Relaxed point defects in KRbBi2O6 (R3)

Each is one defect in a periodic cell, named by the atoms that it adds and removes. Nearby atoms may have rearranged, and its site needn't be the most stable one. Unless it was free, the lattice is the bulk crystal's, which may come from another functional.

One O vacancy (Bi14K7O41Rb7), relaxed in r2SCAN:
69
Lattice="2.8574 8.2487 -6.2767 -5.7148 6.5989 6.2767 5.7148 16.4973 6.2767" pbc="T T T"
O 1.006 8.586 -3.65
O 4.21 13.651 -3.583
Bi 2.828 8.301 -2.774
Bi 0.138 10.065 -2.303
Bi 3.105 14.995 -2.339
O 1.982 9.597 -1.316
O 1.915 13.706 -1.166
O 4.833 14.726 -1.198
O 2.507 16.677 -1.208
O 4.705 18.628 -1.18
O -0.234 11.745 -1.11
Rb 0.324 6.712 0.168
Rb 3.026 11.685 0.241
Rb 0.209 16.66 0.312
K 5.903 23.091 1.143
K 0.22 3.455 1.298
K 0.212 13.415 1.28
K 3.017 18.231 1.34
O -2.179 13.19 2.513
O -1.42 6.393 2.636
O 0.795 8.358 2.628
O -1.639 16.15 2.578
O 1.397 21.224 2.648
O 3.636 23.215 2.617
O -2.038 3.37 2.697
O -1.56 10.307 2.679
O 1.344 11.406 2.659
O 3.716 13.266 2.682
O 1.427 15.33 2.673
O 4.329 16.356 2.67
O 4.199 20.251 2.655
O 7.071 21.3 2.716
O 0.768 18.178 2.809
Bi -2.592 5.098 3.823
Bi 0.217 10.023 3.793
Bi 3.131 14.983 3.796
Bi 5.935 19.922 3.841
Bi 3.04 24.878 3.802
Bi -2.626 11.645 3.936
Bi 3.054 11.681 3.945
Bi 0.233 19.929 3.887
Bi 3.09 21.584 3.922
Bi 0.233 16.595 4.125
O -3.715 6.362 5.122
O -0.907 11.313 5.082
O 2.541 13.345 5.098
O -2.884 13.489 5.07
O 4.838 15.252 5.07
O 5.435 18.313 5.142
O 1.915 20.371 5.137
O 4.808 21.201 5.097
O 2.601 23.266 5.096
O 4.713 25.25 5.132
O 1.882 26.063 5.128
O -3.848 10.482 5.177
O 2.098 16.191 5.167
O -0.222 18.469 5.291
Rb 0.173 13.345 6.472
Rb 3.024 18.321 6.521
Rb 0.274 23.312 6.534
Rb 3.092 28.068 6.484
K 0.201 20.037 7.535
K 3.132 24.807 7.539
K -2.689 14.929 7.645
O -1.586 16.914 8.947
O 1.264 18.101 9.022
O 1.397 21.927 8.953
O 0.905 24.866 9.006
Bi 0.27 23.225 10.251
